Relaxed point defects in N2Zr2In (P4/nmm)

Each is one defect in a periodic cell, named by the atoms that it adds and removes. Nearby atoms may have rearranged, and its site needn't be the most stable one. Unless it was free, the lattice is the bulk crystal's, which may come from another functional.

One In vacancy (In17N36Zr36), relaxed in r2SCAN:
89
Lattice="9.5755 0 0 0 9.5755 0 0 0 15.5879" pbc="T T T"
Zr 2.402 2.402 1.129
Zr 5.586 2.39 1.133
Zr 8.769 2.402 1.129
Zr 2.39 5.586 1.133
Zr 5.586 5.586 1.139
Zr 8.781 5.586 1.133
Zr 2.402 8.769 1.129
Zr 5.586 8.781 1.133
Zr 8.769 8.769 1.129
N 0.798 0.798 1.293
N 3.989 0.798 1.271
N 7.182 0.798 1.271
N 0.798 3.989 1.271
N 3.993 3.993 1.272
N 7.179 3.993 1.272
N 0.798 7.182 1.271
N 3.993 7.179 1.272
N 7.179 7.179 1.272
Zr 0.798 0.798 3.433
N 2.39 2.39 3.41
N 5.586 2.394 3.398
N 8.782 2.39 3.41
N 2.394 5.586 3.398
N 5.586 5.586 3.404
N 8.778 5.586 3.398
N 2.39 8.782 3.41
N 5.586 8.778 3.398
N 8.782 8.782 3.41
Zr 3.991 0.798 3.518
Zr 7.18 0.798 3.518
Zr 0.798 3.991 3.518
Zr 3.99 3.99 3.509
Zr 7.182 3.99 3.509
Zr 0.798 7.18 3.518
Zr 3.99 7.182 3.509
Zr 7.182 7.182 3.509
In 3.978 0.798 6.655
In 7.194 0.798 6.655
In 0.798 3.978 6.655
In 3.994 3.994 6.659
In 7.177 3.994 6.659
In 0.798 7.194 6.655
In 3.994 7.177 6.659
In 7.177 7.177 6.659
In 2.344 2.344 8.891
In 8.827 2.344 8.891
In 5.586 2.383 8.941
In 2.383 5.586 8.941
In 8.788 5.586 8.941
In 2.344 8.827 8.891
In 5.586 8.788 8.941
In 8.827 8.827 8.891
In 5.586 5.586 8.965
Zr 2.396 2.396 12.073
Zr 5.586 2.393 12.075
Zr 8.775 2.396 12.073
Zr 2.393 5.586 12.075
Zr 5.586 5.586 12.083
Zr 8.778 5.586 12.075
Zr 2.396 8.775 12.073
Zr 5.586 8.778 12.075
Zr 8.775 8.775 12.073
N 0.798 0.798 12.206
N 3.989 0.798 12.187
N 7.183 0.798 12.187
N 0.798 3.989 12.187
N 3.991 3.991 12.194
N 7.181 3.991 12.194
N 0.798 7.183 12.187
N 3.991 7.181 12.194
N 7.181 7.181 12.194
N 2.393 2.393 14.31
N 5.586 2.395 14.319
N 8.778 2.393 14.31
N 2.395 5.586 14.319
N 5.586 5.586 14.327
N 8.777 5.586 14.319
N 2.393 8.778 14.31
N 5.586 8.777 14.319
N 8.778 8.778 14.31
Zr 0.798 0.798 14.465
Zr 3.989 0.798 14.456
Zr 7.183 0.798 14.456
Zr 0.798 3.989 14.456
Zr 3.988 3.988 14.459
Zr 7.184 3.988 14.459
Zr 0.798 7.183 14.456
Zr 3.988 7.184 14.459
Zr 7.184 7.184 14.459
